Relaxed structures: InSeO3F

Films of InSeO3F were cut with (010) or (100) faces. Each has the bulk's composition, and bare surfaces. Indices refer to the conventional cell of the ordered crystal (P21/m). The in-plane lattice was held at the bulk's, and all atoms relaxed.

InSeO3F (P21/m), relaxed in PBEsol:
{"group": "P2_1/m", "cell": {"a": 4.259, "b": 6.785, "c": 6.273, "beta": 98.77}, "sites": [["F", "2e", 0.4513, 0.25, 0.8534], ["In", "2e", 0.0479, 0.75, 0.1277], ["O", "2e", 0.1325, 0.75, 0.4796], ["O", "4f", 0.0578, 0.0724, 0.1799], ["Se", "2e", 0.1724, 0.25, 0.3756]]}

InSeO3F (P21/m), relaxed in r2SCAN+rVV10:
{"group": "P2_1/m", "cell": {"a": 4.224, "b": 6.732, "c": 6.292, "beta": 96.8}, "sites": [["F", "2e", 0.4541, 0.25, 0.8618], ["In", "2e", 0.0471, 0.75, 0.1264], ["O", "2e", 0.1212, 0.75, 0.4744], ["O", "4f", 0.0493, 0.0719, 0.18], ["Se", "2e", 0.1735, 0.25, 0.3687]]}

The (010) surface of InSeO3F (P21/m), 10.2 Å film, relaxed in HSE06:
18
Lattice="6.3221 0.1732 0 -0.5387 4.216 0 0 0 22.1952" pbc="T T F"
O 5.407 0.175 6.505
O 2.895 0.499 7.475
Se 3.689 3.658 7.49
F 0.653 2.315 7.666
In 0.781 0.203 7.792
O 4.58 4.079 8.91
O 1.034 0.202 9.909
Se 2.136 0.756 11.098
F 5.153 2.021 11.098
O 2.758 3.786 11.098
In 4.884 4.112 11.098
O 1.034 0.202 12.286
O 4.58 4.079 13.285
In 0.781 0.203 14.403
F 0.653 2.315 14.529
O 2.895 0.499 14.721
Se 3.689 3.658 14.705
O 5.407 0.175 15.69

The (010) surface of InSeO3F (P21/m), 10.2 Å film, relaxed in PBEsol:
18
Lattice="6.2727 -0.0003 0 -0.6494 4.209 0 0 0 22.1952" pbc="T T F"
O 4.706 4.2 6.457
O 2.874 0.508 7.476
Se 3.485 3.534 7.466
F 0.624 2.305 7.635
In 0.762 0.184 7.782
O 4.447 3.885 8.896
O 1.028 0.219 9.905
Se 2.199 0.69 11.098
F 5.013 1.841 11.098
O 2.617 3.595 11.098
In 4.758 3.941 11.098
O 1.028 0.219 12.291
O 4.447 3.885 13.3
In 0.762 0.184 14.413
F 0.624 2.305 14.56
O 2.874 0.508 14.719
Se 3.485 3.534 14.729
O 4.706 4.2 15.738

The (010) surface of InSeO3F (P21/m), 10.2 Å film, relaxed in r2SCAN:
18
Lattice="6.3316 0.1812 0 -0.5338 4.2017 0 0 0 22.1952" pbc="T T F"
O 5.393 0.165 6.487
O 2.881 0.511 7.47
Se 3.685 3.646 7.501
F 0.641 2.308 7.658
In 0.763 0.203 7.789
O 4.601 4.112 8.915
O 1.056 0.187 9.904
Se 2.17 0.748 11.098
F 5.191 2.025 11.098
O 2.798 3.753 11.098
In 4.929 4.111 11.098
O 1.056 0.187 12.291
O 4.601 4.112 13.28
In 0.763 0.203 14.406
F 0.641 2.308 14.537
O 2.881 0.511 14.725
Se 3.685 3.646 14.695
O 5.393 0.165 15.708

The (010) surface of InSeO3F (P21/m), 10.2 Å film, relaxed in r2SCAN+rVV10:
18
Lattice="6.2911 0.1145 0 -0.5743 4.1842 0 0 0 22.1952" pbc="T T F"
O 5.357 0.112 6.492
O 2.87 0.506 7.501
Se 3.599 3.581 7.498
F 0.627 2.299 7.669
In 0.757 0.199 7.799
O 4.529 3.994 8.916
O 1.047 0.201 9.908
Se 2.177 0.734 11.098
F 5.127 1.944 11.098
O 2.726 3.684 11.098
In 4.858 4.023 11.098
O 1.047 0.201 12.287
O 4.529 3.994 13.279
In 0.757 0.199 14.396
F 0.627 2.299 14.526
O 2.87 0.506 14.694
Se 3.599 3.581 14.698
O 5.357 0.112 15.704

The (100) surface of InSeO3F (P21/m), 8.4 Å film, relaxed in HSE06:
24
Lattice="6.7648 0 0 0 6.3223 0 0 0 21.0078" pbc="T T F"
F 5.074 0.742 6.458
Se 5.074 3.496 7.478
O 3.847 4.628 7.943
O 6.3 4.628 7.943
O 1.691 2.742 7.992
In 5.074 0.228 8.367
In 1.691 4.848 8.456
O 0.505 0.432 8.725
O 2.877 0.432 8.725
O 5.074 2.419 8.75
Se 1.691 1.573 9.197
F 1.691 4.462 10.5
F 5.074 6.22 10.508
Se 5.074 2.786 11.81
O 1.691 1.94 12.258
O 3.887 3.927 12.282
O 6.26 3.927 12.282
In 1.691 4.131 12.641
In 5.074 5.834 12.551
O 5.074 1.618 13.016
O 0.464 6.054 13.064
O 2.918 6.054 13.064
Se 1.691 0.863 13.53
F 1.691 3.617 14.55

The (100) surface of InSeO3F (P21/m), 8.4 Å film, relaxed in PBEsol:
24
Lattice="6.7854 0 0 0 6.2727 0 0 0 21.0078" pbc="T T F"
F 5.089 0.967 6.513
Se 5.089 3.506 7.489
O 3.853 4.691 7.905
O 6.325 4.691 7.905
O 1.696 2.804 7.953
In 5.089 0.287 8.388
In 1.696 4.902 8.462
O 0.498 0.502 8.785
O 2.895 0.502 8.785
O 5.089 2.491 8.839
Se 1.696 1.678 9.23
F 1.696 4.412 10.491
F 5.089 6.186 10.517
Se 5.089 2.647 11.778
O 1.696 1.834 12.168
O 3.891 3.823 12.223
O 6.287 3.823 12.223
In 5.089 5.696 12.545
In 1.696 4.038 12.62
O 5.089 1.521 13.055
O 0.46 5.907 13.103
O 2.933 5.907 13.103
Se 1.696 0.819 13.518
F 1.696 3.358 14.495

The (100) surface of InSeO3F (P21/m), 8.4 Å film, relaxed in r2SCAN:
24
Lattice="6.7567 0 0 0 6.3316 0 0 0 21.0078" pbc="T T F"
F 5.068 0.789 6.48
Se 5.068 3.515 7.489
O 3.836 4.667 7.949
O 6.299 4.667 7.949
O 1.689 2.775 7.981
In 5.068 0.246 8.386
In 1.689 4.892 8.459
O 0.497 0.463 8.752
O 2.881 0.463 8.752
O 5.068 2.45 8.78
Se 1.689 1.622 9.215
F 1.689 4.48 10.498
F 5.068 6.217 10.51
Se 5.068 2.743 11.793
O 1.689 1.915 12.227
O 3.875 3.903 12.255
O 6.26 3.903 12.255
In 5.068 5.805 12.548
In 1.689 4.12 12.622
O 5.068 1.591 13.026
O 0.458 6.03 13.058
O 2.92 6.03 13.058
Se 1.689 0.851 13.519
F 1.689 3.577 14.528

The (100) surface of InSeO3F (P21/m), 8.4 Å film, relaxed in r2SCAN+rVV10:
24
Lattice="6.7321 0 0 0 6.2929 0 0 0 21.0078" pbc="T T F"
F 5.049 0.885 6.509
Se 5.049 3.557 7.495
O 3.818 4.714 7.941
O 6.28 4.714 7.941
O 1.683 2.821 7.992
In 5.049 0.311 8.407
In 1.683 4.934 8.475
O 0.491 0.53 8.806
O 2.875 0.53 8.806
O 5.049 2.515 8.807
Se 1.683 1.696 9.25
F 1.683 4.484 10.502
F 5.049 6.148 10.506
Se 5.049 2.643 11.758
O 1.683 1.824 12.201
O 3.857 3.809 12.202
O 6.241 3.809 12.202
In 5.049 5.697 12.532
In 1.683 4.028 12.601
O 5.049 1.517 13.016
O 0.452 5.918 13.067
O 2.914 5.918 13.067
Se 1.683 0.782 13.513
F 1.683 3.454 14.499
